Relaxed point defects in BaYCuTe3 (Cmcm)

Each is one defect in a periodic cell, named by the atoms that it adds and removes. Nearby atoms may have rearranged, and its site needn't be the most stable one. Unless it was free, the lattice is the bulk crystal's, which may come from another functional.

Y in place of one Ba atom (Ba7Cu8Te24Y9, charge +1), relaxed in r2SCAN+rVV10:
48
Lattice="-6.6148 -7.3948 0 4.4099 0 11.3552 -11.0246 7.3948 0" pbc="T T T"
Y -8.816 -0.009 0.024
Y -4.428 0.007 0.018
Te -6.635 -2.043 0.685
Te -2.226 -2.009 0.721
Te -11.108 -2.096 0.822
Te -8.669 5.237 0.778
Te -6.577 -6.451 2.836
Ba -8.785 -3.79 2.835
Ba -4.426 -3.716 2.84
Cu -15.361 -0.538 2.847
Cu -6.644 -0.532 2.839
Cu -10.98 -0.381 2.834
Cu -2.288 -0.43 2.845
Te -13.224 1.046 2.83
Te -8.677 1.184 2.83
Te -4.593 1.182 2.835
Ba -11.036 3.688 2.844
Y -6.618 3.963 2.853
Te -11.118 -2.095 4.852
Te -8.678 5.251 4.924
Te -6.633 -2.042 4.991
Te -2.228 -2.01 4.968
Y -8.82 -0.004 5.636
Y -13.215 0.021 5.683
Y -4.432 0.007 5.658
Y 0.019 -0.041 5.676
Te -6.632 2.036 6.332
Te -2.171 2 6.327
Te -4.407 -5.39 6.357
Te -11.013 2.029 6.352
Ba -6.606 -3.705 8.515
Ba -2.213 -3.681 8.506
Te -8.823 -1.032 8.486
Te -4.424 -1.007 8.523
Te 0.016 -1.028 8.516
Cu -11.021 0.484 8.503
Cu -6.628 0.5 8.496
Cu -2.196 0.491 8.501
Cu 2.237 0.469 8.507
Ba -8.814 3.683 8.543
Ba -4.395 3.655 8.473
Te -6.586 6.335 8.515
Te -4.387 -5.4 10.673
Te -11.031 1.994 10.67
Te -6.605 2.011 10.669
Te -2.209 2.023 10.659
Y -8.81 0.004 11.336
Y -6.603 7.351 11.351

Y in place of one Cu atom (Ba8Cu7Te24Y9, charge +2), loosely relaxed in r2SCAN+rVV10:
48
Lattice="-6.6148 -7.3948 0 4.4099 0 11.3552 -11.0246 7.3948 0" pbc="T T T"
Y -13.269 0.003 0.019
Te -6.602 -2.052 0.593
Te -2.208 -2.051 0.646
Te -11.039 -2.071 0.675
Te -8.824 5.339 0.677
Te -6.586 -6.383 2.822
Ba -4.347 -3.804 2.831
Cu -2.049 -0.599 2.833
Cu -15.425 -0.5 2.83
Te -13.224 0.992 2.849
Te -9.109 1.078 2.844
Te -4.125 1.086 2.829
Ba -11.083 3.794 2.828
Ba -6.646 3.755 2.843
Ba -8.786 -3.679 2.854
Cu -11.166 -0.625 2.854
Y -6.607 -0.268 2.865
Te -11.044 -2.089 5.024
Te -2.205 -2.043 5.022
Te -8.832 5.35 4.99
Te -6.586 -2.079 5.104
Y 0.032 0.014 5.65
Y -13.264 -0.009 5.69
Y -8.967 -0.008 5.81
Y -4.253 0.043 5.78
Te -6.615 1.94 6.245
Te -11.056 2.035 6.346
Te -4.415 -5.349 6.372
Te -2.154 2.066 6.396
Ba -8.822 3.711 8.435
Ba -2.179 -3.712 8.489
Te -4.4 -1.053 8.517
Te 0.001 -1.013 8.482
Cu -11.002 0.498 8.496
Cu -6.596 0.487 8.458
Cu -2.215 0.507 8.54
Cu 2.2 0.507 8.528
Ba -4.423 3.699 8.513
Te -6.61 6.38 8.514
Ba -6.612 -3.725 8.602
Te -8.812 -1.051 8.551
Te -11.012 2.038 10.648
Te -6.673 2.04 10.601
Te -4.35 -5.337 10.676
Te -2.227 1.955 10.756
Y 0.142 0.028 11.229
Y -13.189 -0.009 11.34
Y -4.571 0.038 11.257

Cu in place of one Te atom (Ba8Cu9Te23Y8, charge +1), loosely relaxed in r2SCAN+rVV10:
48
Lattice="-6.6148 -7.3948 0 4.4099 0 11.3552 -11.0246 7.3948 0" pbc="T T T"
Y -8.82 0.002 0.002
Y -4.429 0.013 0.004
Te -11.023 -2.037 0.697
Te -6.61 -2.037 0.682
Te -2.206 -2.003 0.718
Te -8.843 5.408 0.714
Ba -8.768 -3.763 2.828
Ba -4.487 -3.797 2.832
Cu -11.013 -0.502 2.845
Cu -6.623 -0.495 2.832
Cu -2.285 -0.507 2.845
Cu 0.002 0.449 2.838
Te -13.232 1.021 2.837
Te -8.824 1.019 2.839
Te -4.407 1.027 2.833
Ba -11.021 3.703 2.844
Ba -6.617 3.688 2.841
Cu -15.362 -0.511 2.859
Te -11.029 -2.043 4.987
Te -6.613 -2.037 4.98
Te -2.204 -2.013 4.959
Te -8.843 5.395 4.989
Y -13.218 0.009 5.666
Y -8.823 -0.007 5.672
Y -4.422 0.004 5.674
Y -0.013 0.025 5.731
Te -4.425 -5.346 6.328
Te -2.188 2.046 6.309
Te -11.023 2.034 6.379
Te -6.622 2.035 6.351
Ba -2.198 -3.669 8.509
Ba -6.624 -3.649 8.518
Te -8.838 -0.995 8.52
Te -4.394 -0.99 8.509
Te 0.019 -1.001 8.512
Cu -6.617 0.507 8.515
Cu -2.174 0.532 8.487
Cu 2.219 0.539 8.501
Ba -8.825 3.689 8.525
Ba -4.41 3.71 8.489
Te -6.628 6.389 8.519
Cu -11.05 0.528 8.557
Te -4.401 -5.352 10.687
Te -6.604 2.044 10.673
Te -2.207 2.042 10.655
Te -11.051 2.055 10.727
Y -2.216 -7.376 11.299
Y -8.805 0.008 11.348

Cu in place of one Te atom (Ba8Cu9Te23Y8, charge +3), loosely relaxed in r2SCAN+rVV10:
48
Lattice="-6.6148 -7.3948 0 4.4099 0 11.3552 -11.0246 7.3948 0" pbc="T T T"
Y -4.463 0.136 0.048
Te -11.084 -1.992 0.67
Te -6.566 -2.005 0.663
Te -2.124 -1.891 0.733
Te -9.12 5.586 0.941
Cu -0.214 -1.019 2.493
Ba -4.397 -3.682 2.824
Ba -8.818 -3.578 2.83
Cu -11.025 -0.504 2.839
Cu -6.525 -0.537 2.838
Cu -2.622 -0.453 2.772
Te -8.74 0.898 2.832
Te -13.326 0.969 2.839
Ba -6.681 3.757 2.832
Te -4.49 1.186 2.858
Ba -10.966 3.321 2.99
Cu -15.36 -0.587 3.134
Te -1.988 -1.858 4.785
Te -11.04 -2.029 4.996
Te -6.536 -2.036 4.999
Te -8.821 5.316 5.153
Y -13.212 0.021 5.671
Y -8.802 -0.02 5.694
Y -4.383 0.049 5.664
Y 0.125 0.048 5.867
Te -4.367 -5.283 6.298
Te -6.622 2.021 6.343
Te -2.105 2.042 6.255
Te -11.015 2.03 6.391
Ba -4.398 3.666 8.397
Ba -6.613 -3.599 8.491
Ba -2.182 -3.6 8.503
Te -8.866 -0.989 8.547
Te -4.369 -0.951 8.474
Cu -6.628 0.523 8.526
Cu -2.153 0.577 8.481
Cu 2.265 0.601 8.489
Ba -8.794 3.695 8.531
Te -6.591 6.39 8.486
Te 0.06 -0.944 8.592
Cu -11.032 0.556 8.585
Te -2.248 2.116 10.64
Te -4.429 -5.255 10.665
Te -11.032 2.132 10.735
Te -6.607 2.08 10.681
Y -2.258 -7.206 11.099
Y -4.412 0.024 11.315
Y -8.809 0.068 11.326

Cu in place of one Te atom (Ba8Cu9Te23Y8, charge -1), loosely relaxed in r2SCAN+rVV10:
48
Lattice="-6.6148 -7.3948 0 4.4099 0 11.3552 -11.0246 7.3948 0" pbc="T T T"
Y -13.188 -0.016 0.039
Y -6.576 -7.339 0.295
Te -10.989 -2.071 0.7
Te -6.61 -2.088 0.673
Te -8.776 5.353 0.691
Te -2.217 -2.002 0.784
Ba -4.489 -3.97 2.814
Ba -8.832 -3.915 2.83
Cu -6.741 -0.564 2.823
Cu -15.679 -0.33 2.846
Cu -2.284 -0.243 2.841
Te -8.842 1.02 2.826
Te -4.587 1.006 2.782
Ba -11.019 3.711 2.845
Cu -11.016 -0.547 2.855
Cu -0.14 0.809 2.852
Te -13.168 0.956 2.89
Ba -6.626 3.739 2.866
Te -2.225 -2.003 4.871
Te -10.988 -2.067 5.02
Te -6.616 -2.086 4.963
Te -8.778 5.358 5.021
Y 0.027 0.049 5.418
Y -4.392 -0.003 5.61
Y -8.788 -0.017 5.665
Y -13.191 -0.045 5.755
Te -4.386 -5.342 6.306
Te -2.195 2.033 6.344
Te -10.99 2.034 6.381
Te -6.596 2.032 6.367
Te 0.003 -0.96 8.375
Ba -6.591 -3.709 8.502
Ba -2.181 -3.677 8.503
Te -8.792 -1.01 8.532
Te -4.403 -1.019 8.481
Cu -10.994 0.517 8.549
Cu -6.605 0.503 8.518
Cu -2.22 0.504 8.511
Cu 2.212 0.532 8.465
Ba -4.41 3.748 8.521
Ba -8.794 3.772 8.511
Te -6.594 6.458 8.677
Te -4.38 -5.372 10.656
Te -6.59 2.038 10.669
Te -2.2 2.024 10.656
Te -10.991 2.054 10.717
Y -4.39 -0.029 11.347
Y 0.024 -0.035 11.299

Cu in place of one Te atom (Ba8Cu9Te23Y8, charge -3), loosely relaxed in r2SCAN+rVV10:
48
Lattice="-6.6148 -7.3948 0 4.4099 0 11.3552 -11.0246 7.3948 0" pbc="T T T"
Y -8.813 -0.052 -0.001
Y -13.219 -0.008 0.062
Y -0.002 0.092 0.428
Te -11.007 -2.062 0.715
Te -6.642 -2.089 0.657
Te -2.251 -2.025 0.691
Te -8.785 5.365 0.724
Cu -6.613 -6.343 2.847
Ba -8.792 -3.951 2.817
Ba -4.438 -3.915 2.804
Cu -6.689 -0.546 2.811
Cu -2.02 -0.26 2.838
Te -8.833 1.025 2.838
Te -4.515 0.952 2.753
Cu -10.98 -0.529 2.864
Cu -15.623 -0.272 2.858
Te -13.139 0.97 2.909
Ba -6.617 3.707 2.871
Ba -11.036 3.775 2.857
Te -2.268 -2.027 4.931
Te -11.005 -2.067 5.023
Te -6.639 -2.082 4.955
Te -8.78 5.382 5.009
Y -0.025 0.091 5.281
Y -4.442 -0.037 5.593
Y -8.798 -0.047 5.679
Y -13.201 -0.045 5.784
Te -4.388 -5.357 6.344
Te -2.25 2.026 6.333
Te -10.98 2.036 6.387
Te -6.635 2.03 6.363
Te -0.026 -0.961 8.315
Ba -6.626 -3.768 8.482
Ba -2.184 -3.703 8.525
Te -8.785 -1.044 8.545
Te -4.434 -1.04 8.483
Cu -10.946 0.509 8.526
Cu -6.616 0.492 8.505
Cu -2.242 0.485 8.502
Cu 2.2 0.489 8.491
Ba -4.424 3.73 8.512
Ba -8.824 3.805 8.561
Te -6.579 6.475 8.713
Te -2.235 2.015 10.639
Te -4.436 -5.388 10.662
Te -10.991 2.025 10.706
Te -6.602 2.021 10.663
Y -0.028 -0.084 11.251

Cu in place of one Te atom (Ba8Cu9Te23Y8, charge +2, atomic moments summing to 0.5 μB), loosely relaxed in r2SCAN+rVV10:
48
Lattice="-6.6148 -7.3948 0 4.4099 0 11.3552 -11.0246 7.3948 0" pbc="T T T"
Y -4.418 0.075 0.022
Te -11.045 -2.004 0.668
Te -6.574 -2.015 0.674
Te -2.078 -1.872 0.832
Te -8.956 5.512 0.815
Cu -0.126 -0.647 2.583
Ba -8.822 -3.673 2.821
Ba -4.434 -3.731 2.833
Cu -11.019 -0.499 2.835
Cu -6.593 -0.509 2.832
Te -13.272 0.999 2.828
Te -8.787 0.971 2.834
Te -4.469 1.111 2.846
Ba -6.641 3.733 2.825
Ba -11.001 3.509 2.938
Cu -15.382 -0.5 3.004
Cu -2.521 -0.494 2.963
Te -11.036 -2.031 4.985
Te -6.596 -2.035 4.983
Te -2.16 -2.005 4.989
Te -8.839 5.356 5.056
Y -13.217 0.023 5.662
Y -8.819 -0.007 5.684
Y -4.417 0.025 5.676
Y 0.038 0.034 5.73
Te -4.404 -5.321 6.312
Te -6.624 2.031 6.346
Te -2.156 2.038 6.27
Te -11.018 2.042 6.374
Ba -4.397 3.683 8.442
Ba -6.625 -3.633 8.488
Ba -2.192 -3.619 8.49
Te -8.852 -0.993 8.535
Te -4.397 -0.963 8.499
Te 0.044 -0.96 8.535
Cu -6.635 0.525 8.527
Cu -2.171 0.551 8.482
Cu 2.245 0.565 8.5
Ba -8.793 3.712 8.499
Te -6.594 6.405 8.497
Cu -11.022 0.563 8.565
Te -2.21 2.076 10.644
Te -4.405 -5.289 10.672
Te -10.995 2.139 10.712
Te -6.608 2.078 10.676
Y -2.183 -7.235 11.173
Y -8.801 0.042 11.329
Y -4.406 0.028 11.335

Cu in place of one Te atom (Ba8Cu9Te23Y8, charge -2, atomic moments summing to 0.4 μB), loosely relaxed in r2SCAN+rVV10:
48
Lattice="-6.6148 -7.3948 0 4.4099 0 11.3552 -11.0246 7.3948 0" pbc="T T T"
Y -13.22 -0.001 0.061
Y 0.001 0.082 0.39
Te -6.638 -2.077 0.648
Te -11.007 -2.063 0.705
Te -2.246 -2.027 0.708
Te -8.78 5.37 0.723
Cu -6.625 -6.409 2.845
Ba -8.776 -3.954 2.819
Ba -4.461 -3.919 2.813
Cu -6.69 -0.55 2.812
Cu -2.066 -0.251 2.844
Te -8.836 1.016 2.834
Te -4.525 0.967 2.759
Cu -10.987 -0.546 2.864
Cu -15.604 -0.268 2.853
Te -13.142 0.97 2.91
Ba -6.62 3.7 2.872
Ba -11.038 3.757 2.851
Te -2.257 -2.026 4.934
Te -11.007 -2.064 5.035
Te -6.641 -2.071 4.967
Te -8.783 5.378 5.008
Y -0.018 0.077 5.308
Y -4.426 -0.031 5.594
Y -8.801 -0.036 5.679
Y -13.21 -0.04 5.783
Te -4.394 -5.363 6.335
Te -2.243 2.023 6.325
Te -10.981 2.029 6.378
Te -6.623 2.023 6.36
Te -0.027 -0.961 8.329
Ba -6.613 -3.755 8.481
Ba -2.197 -3.698 8.514
Te -8.789 -1.033 8.546
Te -4.431 -1.039 8.479
Cu -10.957 0.513 8.528
Cu -6.612 0.497 8.513
Cu -2.246 0.493 8.503
Cu 2.2 0.496 8.491
Ba -4.428 3.738 8.515
Ba -8.808 3.801 8.55
Te -6.584 6.466 8.702
Te -2.223 2.008 10.65
Te -4.424 -5.383 10.665
Te -10.995 2.041 10.701
Te -6.603 2.024 10.675
Y -0.007 -0.073 11.259
Y -4.407 -0.043 11.345

Cu in place of one Ba atom (Ba7Cu9Te24Y8, charge -1), relaxed in r2SCAN+rVV10:
48
Lattice="-6.6148 -7.3948 0 4.4099 0 11.3552 -11.0246 7.3948 0" pbc="T T T"
Y -6.593 -7.37 0.029
Y -8.88 0.005 0.079
Y -4.38 -0.009 0.108
Y -13.217 0.124 0.103
Te -6.638 -2.037 0.696
Te -2.17 -2.028 0.743
Te -11.07 -2.022 0.76
Te -8.788 5.413 0.76
Te -6.633 -6.401 2.874
Ba -8.938 -3.758 2.859
Ba -4.424 -3.724 2.851
Cu -6.637 -0.585 2.886
Cu -15.364 -0.476 2.924
Cu -10.962 -0.479 2.921
Cu -2.379 -0.472 2.88
Te -8.756 1 2.904
Te -4.545 1.046 2.892
Te -13.186 1.068 2.926
Ba -10.869 3.662 2.897
Te -11.069 -2.101 5.017
Te -6.631 -2.119 5.035
Te -2.194 -2.065 5.005
Te -8.783 5.336 5.029
Y -13.21 -0.09 5.697
Y -8.859 -0.101 5.698
Y -4.433 -0.052 5.686
Y 0.042 -0.057 5.702
Te -2.203 2.002 6.303
Te -4.374 -5.399 6.379
Te -6.67 1.916 6.426
Te -11.009 1.977 6.428
Ba -6.573 -3.731 8.43
Cu -2.21 0.529 8.446
Ba -4.451 3.649 8.384
Ba -2.2 -3.678 8.513
Ba -8.814 3.733 8.484
Te -4.395 -1.022 8.568
Te -0.005 -0.985 8.58
Cu -10.978 0.472 8.597
Cu -6.617 0.47 8.601
Cu 2.225 0.495 8.555
Te -6.593 6.373 8.57
Te -8.811 -1.096 8.661
Te -2.211 2.012 10.634
Te -4.414 -5.345 10.696
Te -11.02 2.09 10.691
Te -6.594 2.096 10.698
Cu -8.837 -2.829 10.971

Cu in place of one Y atom (Ba8Cu9Te24Y7, charge -2), loosely relaxed in r2SCAN+rVV10:
48
Lattice="-6.6148 -7.3948 0 4.4099 0 11.3552 -11.0246 7.3948 0" pbc="T T T"
Y -13.266 0.021 0.04
Te -2.302 -2.101 0.626
Te -6.635 -2.059 0.661
Te -10.974 -2.033 0.697
Te -8.686 5.329 0.689
Cu -1.446 0.282 0.761
Te -6.529 -6.477 2.675
Ba -10.977 3.803 2.682
Ba -8.773 -3.809 2.802
Ba -4.398 -3.791 2.775
Cu -15.302 -0.539 2.812
Cu -10.962 -0.518 2.848
Cu -6.654 -0.532 2.813
Te -8.799 1.036 2.828
Te -4.445 0.977 2.804
Ba -6.582 3.715 2.839
Cu -2.283 -0.56 2.92
Te -13.137 1.017 2.904
Te -6.606 -2.057 4.965
Te -2.184 -2.079 4.982
Te -10.955 -2.049 5.008
Te -8.784 5.36 4.997
Y 0.023 0.021 5.555
Y -8.784 0.015 5.677
Y -4.38 -0.035 5.652
Y -13.179 -0.044 5.814
Te -4.394 -5.353 6.305
Te -6.545 2.027 6.347
Te -2.209 2.028 6.32
Te -10.956 2.056 6.321
Ba -6.624 -3.69 8.448
Te -0.013 -1.031 8.417
Cu 2.186 0.507 8.448
Te -4.352 -1.084 8.49
Te -8.739 -0.981 8.515
Cu -6.5 0.49 8.492
Cu -2.194 0.483 8.469
Cu -10.941 0.554 8.498
Ba -8.737 3.798 8.508
Ba -4.416 3.853 8.546
Ba -2.124 -3.844 8.612
Te -6.575 6.543 8.706
Te -4.519 -5.321 10.597
Te -6.551 2.023 10.641
Te -2.216 2.021 10.597
Te -10.869 2.089 10.646
Y -4.398 -0.007 11.333
Y -0.008 -0.034 11.267

Cu in place of one Y atom (Ba8Cu9Te24Y7, charge -1, atomic moments summing to 0.7 μB), loosely relaxed in r2SCAN+rVV10:
48
Lattice="-6.6148 -7.3948 0 4.4099 0 11.3552 -11.0246 7.3948 0" pbc="T T T"
Y -13.231 0.007 0.041
Te -2.318 -2.116 0.614
Te -6.638 -2.068 0.664
Te -10.971 -2.049 0.692
Cu -1.455 0.263 0.738
Te -8.689 5.341 0.671
Te -6.531 -6.506 2.651
Ba -10.98 3.804 2.682
Ba -8.783 -3.807 2.819
Ba -4.405 -3.796 2.798
Cu -15.296 -0.544 2.805
Cu -10.954 -0.526 2.834
Cu -6.653 -0.539 2.814
Te -8.799 1.03 2.824
Te -4.446 0.968 2.808
Ba -6.573 3.705 2.837
Cu -2.296 -0.579 2.91
Te -13.13 1.006 2.9
Te -6.606 -2.057 4.967
Te -2.182 -2.074 4.987
Te -10.964 -2.04 5.009
Te -8.779 5.366 5.001
Y 0.02 0.025 5.55
Y -8.781 0.014 5.671
Y -4.385 -0.034 5.654
Y -13.181 -0.041 5.807
Te -4.391 -5.357 6.299
Te -6.547 2.028 6.347
Te -2.207 2.024 6.319
Te -10.952 2.061 6.324
Ba -6.614 -3.692 8.446
Te -0.003 -1.005 8.426
Te -4.357 -1.07 8.493
Te -8.739 -0.981 8.513
Cu -6.51 0.501 8.496
Cu -2.199 0.492 8.479
Cu 2.199 0.523 8.46
Cu -10.918 0.572 8.5
Ba -8.714 3.806 8.499
Ba -4.421 3.837 8.531
Ba -2.143 -3.831 8.604
Te -6.556 6.583 8.73
Te -4.523 -5.32 10.613
Te -6.558 2.031 10.644
Te -2.223 2.03 10.607
Te -10.877 2.078 10.656
Y -4.401 -0.01 11.335
Y -0.035 -0.031 11.279
